Relaxed structures from a DFT study of atomic S adsorbed on bare W(110)

They can include metastable forms and reference structures, such as a clean host or a free molecule. Learned potentials proposed many of the starting structures, and made any amorphous part.

A slab (SW64), relaxed in rev-vdW-DF2 with the first 32 atoms held:
65
Lattice="10.9873 0 0 -3.6624 10.3589 0 0 0 24.0792" pbc="T T F"
W 0.916 1.295 5.016
W 3.662 1.295 5.016
W 6.409 1.295 5.016
W 9.156 1.295 5.016
W 0 3.885 5.016
W 2.747 3.885 5.016
W 5.494 3.885 5.016
W 8.24 3.885 5.016
W -0.916 6.474 5.016
W 1.831 6.474 5.016
W 4.578 6.474 5.016
W 7.325 6.474 5.016
W -1.831 9.064 5.016
W 0.916 9.064 5.016
W 3.662 9.064 5.016
W 6.409 9.064 5.016
W 0 0 7.259
W 2.747 0 7.259
W 5.494 0 7.259
W 8.24 0 7.259
W -0.916 2.59 7.259
W 1.831 2.59 7.259
W 4.578 2.59 7.259
W 7.325 2.59 7.259
W -1.831 5.179 7.259
W 0.916 5.179 7.259
W 3.662 5.179 7.259
W 6.409 5.179 7.259
W -2.747 7.77 7.259
W 0 7.77 7.259
W 2.747 7.77 7.259
W 5.494 7.77 7.259
W 0.924 1.287 9.518
W 3.662 1.294 9.509
W 6.401 1.302 9.518
W 9.156 1.294 9.503
W 0.017 3.873 9.513
W 2.757 3.878 9.518
W 5.51 3.907 9.471
W 8.251 3.884 9.505
W -0.911 6.465 9.505
W 1.831 6.474 9.503
W 4.574 6.483 9.505
W 7.325 6.474 9.505
W -1.847 9.041 9.471
W 0.906 9.069 9.518
W 3.646 9.076 9.514
W 6.399 9.065 9.505
W 5.486 0.006 11.734
W 8.215 0.015 11.674
W -0.891 2.575 11.673
W 1.839 2.583 11.734
W 7.342 2.6 11.666
W 4.634 2.667 11.681
W -1.825 5.174 11.674
W 0.938 5.162 11.673
W 3.666 5.199 11.666
W 6.413 5.184 11.659
W -0.004 7.749 11.666
W 2.724 7.788 11.673
W 5.487 7.774 11.674
W 8.237 7.763 11.659
W -0.97 10.281 11.681
W 7.308 10.348 11.666
S 3.662 1.295 13.398

A slab (SW64), relaxed in vdW-DF2 with the first 32 atoms held:
65
Lattice="11.2424 0 0 -3.7475 10.5994 0 0 0 24.6384" pbc="T T F"
W 0.937 1.325 5.133
W 3.747 1.325 5.133
W 6.558 1.325 5.133
W 9.369 1.325 5.133
W 0 3.975 5.133
W 2.811 3.975 5.133
W 5.622 3.975 5.133
W 8.431 3.975 5.133
W -0.937 6.625 5.133
W 1.873 6.625 5.133
W 4.684 6.625 5.133
W 7.495 6.625 5.133
W -1.874 9.274 5.133
W 0.937 9.274 5.133
W 3.747 9.274 5.133
W 6.558 9.274 5.133
W 0 0 7.427
W 2.811 0 7.427
W 5.622 0 7.427
W 8.431 0 7.427
W -0.937 2.65 7.427
W 1.873 2.65 7.427
W 4.684 2.65 7.427
W 7.495 2.65 7.427
W -1.874 5.299 7.427
W 0.937 5.299 7.427
W 3.747 5.299 7.427
W 6.558 5.299 7.427
W -2.811 7.95 7.427
W 0 7.95 7.427
W 2.811 7.95 7.427
W 5.622 7.95 7.427
W 0.947 1.317 9.743
W 3.747 1.324 9.739
W 6.548 1.333 9.743
W 9.369 1.324 9.727
W 0.017 3.963 9.735
W 2.822 3.967 9.743
W 5.637 3.996 9.697
W 8.442 3.975 9.73
W -0.933 6.616 9.73
W 1.873 6.625 9.727
W 4.681 6.633 9.73
W 7.495 6.625 9.729
W -1.889 9.252 9.697
W 0.926 9.281 9.743
W 3.731 9.286 9.736
W 6.549 9.275 9.73
W 8.407 0.016 11.948
W -0.912 2.633 11.947
W 7.509 2.663 11.94
W 0.961 5.282 11.947
W 3.756 5.317 11.94
W 6.563 5.306 11.936
W -0.009 7.933 11.94
W 8.427 7.942 11.936
W 2.786 7.968 11.947
W 7.482 10.585 11.94
W 1.862 2.657 12.005
W 4.742 2.731 11.969
W -1.867 5.294 11.95
W 5.614 7.954 11.95
W -0.994 10.518 11.969
W 1.885 10.592 12.005
S 3.747 1.325 13.725

A slab (SW64), relaxed in RPBE with the first 32 atoms held:
65
Lattice="11.0749 0 0 -3.6916 10.4415 0 0 0 24.2712" pbc="T T F"
W 0.923 1.306 5.057
W 3.691 1.306 5.057
W 6.46 1.306 5.057
W 9.229 1.306 5.057
W 0 3.916 5.057
W 2.769 3.916 5.057
W 5.538 3.916 5.057
W 8.306 3.916 5.057
W -0.923 6.526 5.057
W 1.846 6.526 5.057
W 4.615 6.526 5.057
W 7.383 6.526 5.057
W -1.846 9.136 5.057
W 0.923 9.136 5.057
W 3.691 9.136 5.057
W 6.46 9.136 5.057
W 0 0 7.317
W 2.769 0 7.317
W 5.538 0 7.317
W 8.306 0 7.317
W -0.923 2.61 7.317
W 1.846 2.61 7.317
W 4.615 2.61 7.317
W 7.384 2.61 7.317
W -1.846 5.22 7.317
W 0.923 5.22 7.317
W 3.691 5.22 7.317
W 6.46 5.22 7.317
W -2.769 7.831 7.317
W 0 7.831 7.317
W 2.769 7.831 7.317
W 5.538 7.831 7.317
W 0.932 1.298 9.598
W 3.691 1.305 9.59
W 6.451 1.313 9.598
W 9.229 1.305 9.582
W 0.018 3.903 9.592
W 2.779 3.909 9.598
W 5.553 3.937 9.551
W 8.317 3.915 9.584
W -0.919 6.516 9.584
W 1.846 6.526 9.582
W 4.611 6.535 9.584
W 7.383 6.526 9.583
W -1.861 9.114 9.551
W 0.913 9.142 9.598
W 3.675 9.149 9.593
W 6.45 9.137 9.584
W 5.529 0.007 11.829
W 8.28 0.016 11.766
W -0.897 2.595 11.765
W 1.855 2.603 11.829
W 7.4 2.62 11.758
W 4.67 2.687 11.78
W -1.839 5.215 11.766
W 0.947 5.202 11.765
W 3.696 5.24 11.758
W 6.464 5.225 11.75
W -0.004 7.812 11.758
W 5.531 7.836 11.766
W 8.303 7.825 11.75
W 2.745 7.85 11.765
W -0.977 10.364 11.78
W 7.366 10.43 11.758
S 3.691 1.306 13.506
